Relaxed structures from a DFT study of these cases:
- tricarbonyl(trimethylenemethane)ruthenium adsorbed on a full inhibitor layer of butanethiol (bound by BuSH + OH* → C4H9S* + H2O; 5.2 per nm²) on amorphous InGaZnO4 with 6.9 OH per nm²
- the reaction [C4H9S]* + Ru(tmm)(CO)3 → [C4H9S]Ru(tmm)(CO)2* + CO (Ru(tmm)(CO)3 = tricarbonyl(trimethylenemethane)ruthenium) at a full inhibitor layer of butanethiol (bound by BuSH + OH* → C4H9S* + H2O; 5.2 per nm²) on amorphous InGaZnO4 with 6.9 OH per nm²
- the reaction O-H* + Ru(tmm)(CO)3 → O-Ru(CO)3(tmm·H)* (Ru(tmm)(CO)3 = tricarbonyl(trimethylenemethane)ruthenium) at a full inhibitor layer of butanethiol (bound by BuSH + OH* → C4H9S* + H2O; 5.2 per nm²) on amorphous InGaZnO4 with 6.9 OH per nm²
- the reaction Ru(tmm)(CO)3 → Ru(tmm)(CO)2* + CO (Ru(tmm)(CO)3 = tricarbonyl(trimethylenemethane)ruthenium) at a full inhibitor layer of butanethiol (bound by BuSH + OH* → C4H9S* + H2O; 5.2 per nm²) on amorphous InGaZnO4 with 6.9 OH per nm²
- tricarbonyl(trimethylenemethane)ruthenium adsorbed on a full inhibitor layer of butanethiol (bound by BuSH + OH* → C4H9S* + H2O; 5.2 per nm²), less one molecule per cell, on amorphous InGaZnO4 with 6.9 OH per nm²
- the reaction [C4H9S]* + Ru(tmm)(CO)3 → [C4H9S]Ru(tmm)(CO)2* + CO (Ru(tmm)(CO)3 = tricarbonyl(trimethylenemethane)ruthenium) at a full inhibitor layer of butanethiol (bound by BuSH + OH* → C4H9S* + H2O; 5.2 per nm²), less one molecule per cell, on amorphous InGaZnO4 with 6.9 OH per nm²
- the reaction O-H* + Ru(tmm)(CO)3 → O-Ru(CO)3(tmm·H)* (Ru(tmm)(CO)3 = tricarbonyl(trimethylenemethane)ruthenium) at a full inhibitor layer of butanethiol (bound by BuSH + OH* → C4H9S* + H2O; 5.2 per nm²), less one molecule per cell, on amorphous InGaZnO4 with 6.9 OH per nm²
- the reaction Ru(tmm)(CO)3 → Ru(tmm)(CO)2* + CO (Ru(tmm)(CO)3 = tricarbonyl(trimethylenemethane)ruthenium) at a full inhibitor layer of butanethiol (bound by BuSH + OH* → C4H9S* + H2O; 5.2 per nm²), less one molecule per cell, on amorphous InGaZnO4 with 6.9 OH per nm²

They can include metastable forms and reference structures, such as a clean host or a free molecule. Learned potentials proposed many of the starting structures, and made any amorphous part.

A slab (C24Ga12H62In12O49S6Zn12), relaxed in r2SCAN+rVV10 with the first 49 atoms held:
177
Lattice="10.829 0 0 0.3179 10.7511 0 0 0 32.5" pbc="T T F"
H 6.159 1.301 6.038
H 9.985 6.903 6
O 6.706 1.677 6.732
H 1.831 8.44 6.737
O 10.09 6.826 6.95
O 8.868 9.608 7.05
H 6.772 5.285 7.134
O 2.513 8.651 7.381
H 3.297 10.146 7.561
Zn 3.717 7.121 7.902
Zn 6.086 3.032 8.03
O 6.423 4.947 7.963
O 2.601 5.678 8.016
In 7.698 0.346 8.124
Zn 0.766 6.134 8.088
Ga 9.493 8.29 8.071
O 3.888 10.652 8.162
O 5.386 7.717 8.442
O 4.489 2.702 9.114
O 0.259 7.92 9.051
O 1.716 3.176 9.243
Zn 1.709 9.127 9.236
Ga 4.83 9.322 9.173
O 7.258 2.042 9.269
In 2.622 1.39 9.402
H 9.552 5.044 9.396
O 10.501 5.272 9.447
O 6.345 10.305 9.376
O 8.415 7.617 9.45
In 3.377 4.463 9.578
In 6.727 6.307 9.645
O 9.246 10.389 9.787
O 0.994 0.127 9.881
O 3.435 8.629 10.243
In 5.629 1.426 10.6
O 8.09 4.944 10.619
O 4.987 5.459 10.582
Ga 10.218 0.599 10.681
O 9.913 2.411 10.734
Zn 8.079 2.971 10.749
In 10.23 7.105 10.838
In 7.68 9.351 10.783
In 0.573 3.853 10.89
O 3.678 0.929 11.12
O 2.184 5.177 11.183
Zn 4.381 7.154 11.381
O 6.287 7.765 11.385
O 6.467 2.804 11.964
Zn 2.419 8.977 11.968
O 0.605 8.479 11.781
O 6.622 0.122 11.959
O 10.37 5.423 12.198
Zn 5.667 4.578 12.31
O 8.799 8.275 12.321
O 1.558 2.377 12.387
O 10.026 0.291 12.523
Ga 8.652 4.902 12.601
Ga 2.973 1.225 12.778
O 3.349 7.441 12.958
Ga 10.271 9.269 12.998
O 7.08 5.742 13.149
Ga 7.129 7.604 13.14
In 2.394 5.506 13.219
O 2.744 10.29 13.346
O 8.763 3.085 13.365
In 6.646 1.39 13.554
In 10.671 2.152 13.551
O 4.189 4.544 13.634
O 4.419 1.606 13.876
O 5.945 8.786 14.014
Zn 4.047 8.794 14.227
H 0.956 7.344 14.522
O 11.027 8.846 14.591
O 1.271 6.417 14.71
Ga 4.565 3.192 14.833
O 0.684 3.751 14.78
O 7.661 0.151 14.905
O 8.996 5.161 14.884
O 6.443 3.028 14.971
O 8.14 7.93 14.986
Zn 1.575 10.18 15.014
Ga 8.198 3.505 15.198
O 0.18 0.988 15.27
Ga 7.028 9.386 15.406
Ga 10.828 5.325 15.57
Ga 8.269 6.435 16.047
Zn 9.046 0.74 16.133
Zn 10.067 8.511 16.208
S 3.321 9.527 16.275
O 9.17 2.623 16.431
H 6.005 1.007 16.676
In 0.649 2.58 16.668
H 4.319 5.297 16.692
O 9.982 6.705 16.688
S 3.463 3.059 16.77
H 2.171 7.47 16.802
H 2.601 5.278 17.117
O 0.551 4.644 17.254
C 3.564 4.821 17.317
H 3.865 7.485 17.328
C 2.936 8.058 17.309
S 6.859 5.556 17.466
S 6.433 9.477 17.517
C 5.675 0.523 17.596
H 4.586 0.564 17.616
S 10.294 10.125 17.685
H 10.839 5.037 17.944
H 7.351 1.26 18.735
H 5.944 2.302 18.692
C 2.509 8.441 18.715
H 1.714 9.189 18.656
C 6.256 1.255 18.791
C 3.944 4.969 18.781
H 8.902 5.691 18.767
H 4.36 5.978 18.896
S 1.012 1.744 18.959
H 4.765 4.282 19.014
C 7.856 5.92 18.979
H 8.403 9.503 19.041
H 4.073 9.841 19.108
H 9.569 2.551 19.231
H 7.78 6.993 19.174
H 2.065 7.551 19.18
C 9.393 9.903 19.258
H 1.989 5.445 19.534
H 8.958 0.165 19.647
H 4.436 8.22 19.645
C 3.634 8.966 19.591
H 2.442 3.764 19.748
C 10.499 2.676 19.793
H 10.75 3.744 19.789
C 2.826 4.788 19.797
H 7.399 4.052 19.942
H 10.286 8.038 19.869
C 5.787 0.713 20.133
H 4.693 0.762 20.165
C 7.368 5.122 20.175
H 6.367 10.402 20.214
C 10.163 9.058 20.254
H 6.324 5.372 20.388
H 0.339 9.468 20.386
C 3.165 9.339 20.99
H 2.454 10.169 20.95
H 10.206 1.113 21.238
C 10.337 2.201 21.23
C 3.32 5.112 21.202
H 9.25 5.086 21.222
H 3.737 6.123 21.248
C 6.361 1.483 21.31
H 7.455 1.469 21.294
H 6.045 2.528 21.28
C 8.222 5.422 21.404
H 4.107 4.416 21.509
H 8.276 6.506 21.537
H 2.671 8.494 21.48
H 8.451 8.598 21.482
H 9.415 2.632 21.638
C 9.451 9.029 21.604
H 4.001 9.647 21.621
H 1.607 2.221 21.702
H 2.521 5.049 21.942
H 9.29 10.057 21.949
C 0.668 2.572 22.144
H 0.74 3.665 22.193
H 6.037 1.065 22.266
H 10.445 7.236 22.32
H 7.646 3.701 22.603
C 7.685 4.789 22.681
C 10.243 8.258 22.652
H 0.378 8.739 22.835
H 6.672 5.14 22.892
H 0.472 0.907 23.514
C 0.501 1.999 23.544
H 8.313 5.04 23.539
H 9.709 8.204 23.602
H 10.396 2.34 23.999
H 1.32 2.294 24.202

A slab (C31Ga12H68In12O52RuS6Zn12), relaxed in r2SCAN+rVV10 with the first 49 atoms held:
194
Lattice="10.829 0 0 0.3179 10.7511 0 0 0 35" pbc="T T F"
H 6.159 1.301 6.038
H 9.985 6.903 6
O 6.706 1.677 6.732
H 1.831 8.44 6.737
O 10.09 6.826 6.95
O 8.868 9.608 7.05
H 6.772 5.285 7.134
O 2.513 8.651 7.381
H 3.297 10.146 7.561
Zn 3.717 7.121 7.902
Zn 6.086 3.032 8.03
O 6.423 4.947 7.963
O 2.601 5.678 8.016
In 7.698 0.346 8.124
Zn 0.766 6.134 8.088
Ga 9.493 8.29 8.071
O 3.888 10.652 8.162
O 5.386 7.717 8.442
O 4.489 2.702 9.114
O 0.259 7.92 9.051
O 1.716 3.176 9.243
Zn 1.709 9.127 9.236
Ga 4.83 9.322 9.173
O 7.258 2.042 9.269
In 2.622 1.39 9.402
H 9.552 5.044 9.396
O 10.501 5.272 9.447
O 6.345 10.305 9.376
O 8.415 7.617 9.45
In 3.377 4.463 9.578
In 6.727 6.307 9.645
O 9.246 10.389 9.787
O 0.994 0.127 9.881
O 3.435 8.629 10.243
In 5.629 1.426 10.6
O 8.09 4.944 10.619
O 4.987 5.459 10.582
Ga 10.218 0.599 10.681
O 9.913 2.411 10.734
Zn 8.079 2.971 10.749
In 10.23 7.105 10.838
In 7.68 9.351 10.783
In 0.573 3.853 10.89
O 3.678 0.929 11.12
O 2.184 5.177 11.183
Zn 4.381 7.154 11.381
O 6.287 7.765 11.385
O 6.467 2.804 11.964
Zn 2.419 8.977 11.968
O 0.607 8.479 11.784
O 6.662 0.147 11.947
O 10.346 5.414 12.187
Zn 5.661 4.576 12.321
O 8.816 8.287 12.326
O 1.541 2.411 12.415
O 10.045 0.307 12.539
Ga 8.631 4.888 12.56
Ga 2.95 1.252 12.753
O 3.381 7.475 12.97
Ga 10.288 9.282 13.012
O 7.087 5.732 13.143
In 2.416 5.545 13.201
Ga 7.171 7.596 13.171
O 2.729 10.319 13.313
O 8.752 3.113 13.4
In 6.668 1.391 13.56
In 10.671 2.151 13.617
O 4.17 4.528 13.646
O 4.437 1.577 13.806
O 6.029 8.867 13.972
Zn 4.146 8.973 14.09
H 0.858 7.354 14.416
O 1.112 6.395 14.547
O 11.083 8.88 14.595
Ga 4.523 3.131 14.802
O 0.593 3.732 14.84
O 7.695 0.174 14.931
O 6.399 3.02 15.009
O 8.129 7.886 14.999
O 8.918 5.175 15.075
Zn 1.654 10.2 15.053
Ga 8.165 3.507 15.219
O 0.248 1.001 15.356
Ga 7.085 9.393 15.418
Ga 10.796 5.33 15.591
H 2.543 7.244 15.837
Zn 9.06 0.719 16.182
Ga 8.298 6.513 16.23
S 3.457 9.451 16.218
Zn 10.289 8.531 16.298
O 9.131 2.605 16.451
H 4.138 7.205 16.612
C 3.15 7.679 16.624
S 3.348 2.689 16.666
O 10.059 6.75 16.749
In 0.56 2.616 16.794
H 4.751 4.558 17.08
O 0.744 4.708 17.222
H 3.062 4.941 17.44
C 3.85 4.205 17.582
S 6.647 9.27 17.572
H 6.683 0.938 17.67
S 10.505 10.215 17.693
H 4.984 0.487 17.803
S 6.898 5.79 17.762
H 0.315 5.113 17.982
H 1.95 6.602 18.031
C 2.51 7.54 17.989
C 5.988 0.236 18.143
H 1.783 8.341 18.132
H 9.477 3.934 18.559
H 4.265 8.396 18.836
H 4.171 6.666 18.972
C 2.672 10.742 19.044
O 2.929 0.96 19.132
C 4.158 3.993 19.055
C 3.576 7.578 19.064
H 8.694 9.519 19.107
H 4.565 2.991 19.217
H 7.874 7.51 19.154
H 4.977 4.68 19.279
C 7.631 6.462 19.327
C 9.742 9.761 19.28
S 0.126 2.237 19.373
H 10.324 7.693 19.393
H 7.534 3.369 19.509
H 8.55 5.915 19.542
C 9.677 3.542 19.558
H 2.38 5.073 19.588
C 6.107 0.332 19.665
H 7.161 0.347 19.948
C 10.498 8.628 19.941
H 0.735 8.835 19.88
H 9.819 10.678 19.87
H 5.71 1.312 19.955
C 3.007 4.282 20.014
H 8.346 1.954 20.126
H 2.357 3.413 20.11
C 8.357 3.044 20.16
H 10.113 4.34 20.168
H 5.698 6.819 20.168
H 6.131 9.021 20.166
H 4.674 9.961 20.234
C 6.622 6.318 20.456
C 3.021 7.734 20.459
H 2.458 8.656 20.527
C 5.736 9.993 20.474
H 6.376 5.263 20.59
H 2.343 6.921 20.711
H 3.804 7.774 21.219
H 4.117 5.625 21.285
H 5.937 3.221 21.44
C 3.517 4.725 21.375
C 10.091 8.492 21.401
H 2.847 10.248 21.421
H 10.303 6.334 21.48
H 9.005 8.556 21.477
C 8.076 3.511 21.583
H 8.077 4.601 21.614
H 3.575 1.7 21.664
H 7.194 7.976 21.687
H 4.152 3.967 21.825
C 7.1 6.895 21.785
H 10.473 9.355 21.944
Ru 0.729 1.682 22.048
H 8.1 6.523 22.016
C 5.915 10.165 21.976
C 6.762 2.959 22.106
H 2.703 4.933 22.07
C 10.585 7.217 22.058
H 6.804 1.874 22.168
H 8.881 3.206 22.246
H 0.843 7.205 22.152
C 2.185 10.467 22.243
H 5.179 0.359 22.322
C 9.823 1.023 22.291
H 6.971 10.151 22.255
C 2.933 1.867 22.521
H 5.409 9.368 22.524
C 0.404 3.445 22.577
H 1.623 9.631 22.639
O 8.82 0.598 22.677
H 5.172 6.999 22.791
C 6.17 6.585 22.95
C 2.254 0.767 23.112
H 3.175 2.712 23.149
H 6.526 3.338 23.102
O 0.295 4.455 23.124
H 6.058 5.51 23.093
H 10.173 7.095 23.061
H 6.559 7.011 23.876
C 1.254 1.145 24.072
H 0.622 0.372 24.493
H 1.442 1.997 24.715

A slab (C30Ga12H68In12O51RuS6Zn12), relaxed in r2SCAN+rVV10 with the first 49 atoms held:
192
Lattice="10.829 0 0 0.3179 10.7511 0 0 0 35" pbc="T T F"
H 6.159 1.301 6.038
H 9.985 6.903 6
O 6.706 1.677 6.732
H 1.831 8.44 6.737
O 10.09 6.826 6.95
O 8.868 9.608 7.05
H 6.772 5.285 7.134
O 2.513 8.651 7.381
H 3.297 10.146 7.561
Zn 3.717 7.121 7.902
Zn 6.086 3.032 8.03
O 6.423 4.947 7.963
O 2.601 5.678 8.016
In 7.698 0.346 8.124
Zn 0.766 6.134 8.088
Ga 9.493 8.29 8.071
O 3.888 10.652 8.162
O 5.386 7.717 8.442
O 4.489 2.702 9.114
O 0.259 7.92 9.051
O 1.716 3.176 9.243
Zn 1.709 9.127 9.236
Ga 4.83 9.322 9.173
O 7.258 2.042 9.269
In 2.622 1.39 9.402
H 9.552 5.044 9.396
O 10.501 5.272 9.447
O 6.345 10.305 9.376
O 8.415 7.617 9.45
In 3.377 4.463 9.578
In 6.727 6.307 9.645
O 9.246 10.389 9.787
O 0.994 0.127 9.881
O 3.435 8.629 10.243
In 5.629 1.426 10.6
O 8.09 4.944 10.619
O 4.987 5.459 10.582
Ga 10.218 0.599 10.681
O 9.913 2.411 10.734
Zn 8.079 2.971 10.749
In 10.23 7.105 10.838
In 7.68 9.351 10.783
In 0.573 3.853 10.89
O 3.678 0.929 11.12
O 2.184 5.177 11.183
Zn 4.381 7.154 11.381
O 6.287 7.765 11.385
O 6.467 2.804 11.964
Zn 2.419 8.977 11.968
O 0.602 8.499 11.759
O 6.648 0.138 11.954
O 10.346 5.424 12.188
Zn 5.651 4.572 12.333
O 8.812 8.289 12.338
O 1.544 2.406 12.411
O 10.032 0.321 12.535
Ga 8.629 4.897 12.547
Ga 2.952 1.245 12.756
O 3.378 7.464 12.97
Ga 10.291 9.296 12.995
O 7.087 5.738 13.148
In 2.401 5.528 13.211
Ga 7.171 7.596 13.161
O 2.743 10.309 13.312
O 8.754 3.134 13.386
In 6.664 1.388 13.564
In 10.666 2.165 13.606
O 4.162 4.517 13.664
O 4.43 1.572 13.824
O 6.04 8.834 13.998
Zn 4.144 8.931 14.112
H 0.87 7.383 14.402
O 1.113 6.423 14.543
O 0.27 8.895 14.565
Ga 4.517 3.122 14.824
O 0.606 3.776 14.8
O 7.718 0.186 14.929
O 6.395 3.02 15.008
Zn 1.662 10.214 15.049
O 8.897 5.186 15.104
O 8.183 7.911 15.069
Ga 8.16 3.511 15.202
O 0.273 1.025 15.337
Ga 7.103 9.41 15.421
Ga 10.791 5.362 15.586
H 2.316 7.354 16.036
Zn 9.093 0.713 16.212
Zn 10.182 8.521 16.195
S 3.459 9.478 16.221
Ga 8.291 6.502 16.291
O 9.151 2.603 16.404
H 3.979 7.184 16.614
In 0.601 2.655 16.739
S 3.362 2.696 16.723
C 3.052 7.756 16.725
O 10.064 6.746 16.767
H 4.737 4.598 17.099
O 0.795 4.745 17.193
H 3.032 4.977 17.406
H 6.484 1.017 17.543
C 3.825 4.256 17.591
S 6.656 9.325 17.566
S 10.549 10.133 17.665
S 6.885 5.788 17.826
H 4.857 0.423 17.903
H 0.369 5.145 17.959
C 5.918 0.279 18.12
C 2.577 7.73 18.162
H 1.902 6.877 18.3
H 1.98 8.623 18.347
H 9.297 3.962 18.448
H 4.475 8.423 18.833
H 4.267 6.705 18.898
C 4.094 4.083 19.077
C 3.756 7.647 19.108
H 8.705 9.507 19.062
S 10.75 2.219 19.2
H 10.098 7.504 19.219
C 9.774 9.631 19.237
H 4.432 3.065 19.284
H 4.949 4.721 19.306
H 7.709 7.545 19.263
C 9.59 3.612 19.439
C 7.565 6.475 19.413
C 6.191 0.418 19.612
H 2.516 5.417 19.595
H 8.531 6.008 19.604
H 3.071 1.325 19.678
H 7.456 3.482 19.667
H 7.268 0.421 19.795
H 0.645 8.416 19.773
C 10.389 8.372 19.819
H 1.816 10.272 19.768
H 5.829 1.406 19.922
H 2.134 3.748 19.932
H 9.937 10.49 19.892
H 10.118 4.41 19.969
C 2.936 4.487 19.983
H 8.316 2.057 20.183
C 8.348 3.147 20.212
H 6.255 9.119 20.187
H 4.789 10.063 20.231
H 5.614 6.604 20.253
C 6.583 6.213 20.548
C 5.853 10.098 20.468
C 3.394 7.764 20.572
H 6.459 5.137 20.677
C 3.001 1.441 20.756
H 2.572 7.102 20.839
H 3.093 8.774 20.812
C 1.735 10.404 20.842
H 3.734 2.084 21.217
H 4.233 7.528 21.223
H 8.867 8.185 21.302
C 9.953 8.21 21.267
Ru 0.849 1.676 21.445
C 3.381 4.712 21.422
H 10.323 6.069 21.364
H 1.235 9.621 21.389
C 2.446 0.38 21.51
H 4.29 5.306 21.451
C 8.262 3.599 21.663
H 8.252 4.688 21.714
H 6.99 7.925 21.785
H 10.231 9.101 21.834
H 6.114 3.308 21.859
C 6.981 6.839 21.886
C 10.543 6.977 21.93
H 3.583 3.781 21.951
H 2.628 5.243 22.001
H 0.801 7.053 22.008
C 6.039 10.317 21.961
H 8.001 6.548 22.139
C 10.094 1.081 22.233
H 9.159 3.295 22.198
H 7.097 10.307 22.238
H 5.306 0.526 22.271
H 7.092 1.927 22.352
C 7.043 3.015 22.359
C 0.783 3.322 22.374
H 5.531 9.541 22.539
O 9.212 0.602 22.805
C 2.158 0.67 22.886
H 5.062 6.845 22.936
H 10.158 6.831 22.941
O 0.705 4.199 23.118
C 6.077 6.466 23.057
H 6.013 5.386 23.186
H 2.817 1.339 23.426
H 6.98 3.335 23.4
H 1.982 10.664 23.485
H 6.473 6.891 23.981

A slab (C27Ga12H60In12O53RuS5Zn12), relaxed in r2SCAN+rVV10 with the first 49 atoms held:
182
Lattice="10.829 0 0 0.3179 10.7511 0 0 0 35" pbc="T T F"
H 6.159 1.301 6.038
H 9.985 6.903 6
O 6.706 1.677 6.732
H 1.831 8.44 6.737
O 10.09 6.826 6.95
O 8.868 9.608 7.05
H 6.772 5.285 7.134
O 2.513 8.651 7.381
H 3.297 10.146 7.561
Zn 3.717 7.121 7.902
Zn 6.086 3.032 8.03
O 6.423 4.947 7.963
O 2.601 5.678 8.016
In 7.698 0.346 8.124
Zn 0.766 6.134 8.088
Ga 9.493 8.29 8.071
O 3.888 10.652 8.162
O 5.386 7.717 8.442
O 4.489 2.702 9.114
O 0.259 7.92 9.051
O 1.716 3.176 9.243
Zn 1.709 9.127 9.236
Ga 4.83 9.322 9.173
O 7.258 2.042 9.269
In 2.622 1.39 9.402
H 9.552 5.044 9.396
O 10.501 5.272 9.447
O 6.345 10.305 9.376
O 8.415 7.617 9.45
In 3.377 4.463 9.578
In 6.727 6.307 9.645
O 9.246 10.389 9.787
O 0.994 0.127 9.881
O 3.435 8.629 10.243
In 5.629 1.426 10.6
O 8.09 4.944 10.619
O 4.987 5.459 10.582
Ga 10.218 0.599 10.681
O 9.913 2.411 10.734
Zn 8.079 2.971 10.749
In 10.23 7.105 10.838
In 7.68 9.351 10.783
In 0.573 3.853 10.89
O 3.678 0.929 11.12
O 2.184 5.177 11.183
Zn 4.381 7.154 11.381
O 6.287 7.765 11.385
O 6.467 2.804 11.964
Zn 2.419 8.977 11.968
O 0.605 8.48 11.783
O 6.617 0.121 11.957
O 10.37 5.425 12.196
Zn 5.673 4.579 12.312
O 8.801 8.278 12.326
O 1.55 2.379 12.384
O 10.012 0.289 12.518
Ga 8.652 4.904 12.591
Ga 2.97 1.232 12.775
O 3.341 7.439 12.951
Ga 10.275 9.271 13.002
In 2.389 5.504 13.215
O 7.09 5.741 13.156
Ga 7.133 7.605 13.152
O 2.75 10.294 13.347
O 8.762 3.109 13.375
In 10.654 2.153 13.532
In 6.618 1.382 13.559
O 4.196 4.571 13.643
O 4.406 1.638 13.867
O 5.935 8.785 14.019
Zn 4.041 8.78 14.222
H 0.944 7.352 14.509
O 11.056 8.853 14.59
O 1.25 6.417 14.689
Ga 4.578 3.222 14.84
O 0.671 3.754 14.773
O 7.612 0.151 14.919
O 9.013 5.171 14.933
O 6.442 3.024 14.965
O 8.118 7.926 14.986
Zn 1.61 10.188 15.027
O 0.15 0.956 15.235
Ga 8.188 3.521 15.214
Ga 7.004 9.383 15.42
Ga 10.833 5.337 15.586
Zn 9.095 0.726 16.081
Ga 8.288 6.463 16.079
Zn 10.112 8.552 16.203
S 3.325 9.436 16.292
O 9.166 2.607 16.43
H 2.378 7.217 16.511
In 0.632 2.578 16.618
S 3.416 2.825 16.706
O 10.003 6.753 16.718
H 6.268 0.995 16.981
C 2.889 7.891 17.195
O 0.56 4.635 17.262
S 6.763 5.495 17.331
O 9.618 10 17.311
H 4.158 5.028 17.367
H 3.856 7.455 17.466
S 6.505 9.387 17.587
H 8.744 9.767 17.688
C 5.93 0.446 17.862
C 3.561 4.258 17.851
H 4.853 0.601 17.953
H 2.552 4.64 17.99
H 10.875 5.029 17.974
H 1.169 8.753 18.182
C 2.065 8.169 18.439
S 1.016 1.308 18.656
H 8.628 4.803 18.713
H 1.709 7.202 18.82
H 8.699 7.293 18.829
C 7.724 5.389 18.902
H 7.731 0.667 19.017
H 5.202 3.495 19.004
C 6.668 0.916 19.103
H 6.62 2.012 19.133
H 9.644 2.248 19.09
H 3.195 9.856 19.129
C 4.174 3.835 19.171
C 8.028 6.749 19.504
C 2.842 8.898 19.524
H 3.618 2.976 19.566
H 7.086 4.799 19.566
H 7.105 7.33 19.559
C 10.361 1.666 19.675
H 4.755 5.813 19.808
H 3.732 8.311 19.772
H 9.892 0.703 19.89
H 1.358 3.7 20.122
H 10.566 4.366 20.162
C 4.16 4.973 20.187
H 3.135 5.35 20.29
H 6.446 10.004 20.343
C 6.112 0.347 20.4
H 5.058 0.635 20.496
H 1.113 9.731 20.511
C 0.463 3.783 20.745
H 9.672 8.589 20.72
H 9.587 6.075 20.833
C 1.999 9.144 20.764
C 8.674 6.675 20.883
C 10.72 2.39 20.966
H 1.661 8.204 21.212
C 9.012 8.062 21.415
H 7.947 0.516 21.543
H 0.612 1.787 21.531
H 5.729 4.227 21.489
C 4.679 4.529 21.548
O 5.518 7.803 21.483
H 8.111 8.669 21.533
H 2.554 9.698 21.524
C 6.898 0.814 21.618
H 9.815 2.461 21.584
H 8 6.158 21.577
H 6.869 1.904 21.706
H 4.113 3.669 21.916
H 1.18 5.513 21.859
C 0.785 4.51 22.042
H 4.604 5.324 22.292
H 9.522 8.012 22.38
H 6.498 0.393 22.542
C 5.155 8.253 22.471
H 1.532 3.96 22.619
H 10.725 4.617 22.67
O 3.558 1.001 23.292
C 4.144 10.686 23.613
O 1.823 7.718 24.186
C 2.869 8.182 24.167
Ru 4.634 8.923 24.178
H 7.485 8.925 24.343
H 6.39 6.764 24.81
C 6.698 9.411 24.908
H 6.847 10.462 25.124
C 5.625 7.299 25.36
C 5.901 8.631 25.802
H 4.936 6.69 25.932
C 4.789 9.319 26.381
H 4.898 10.366 26.632
H 4.083 8.756 26.978
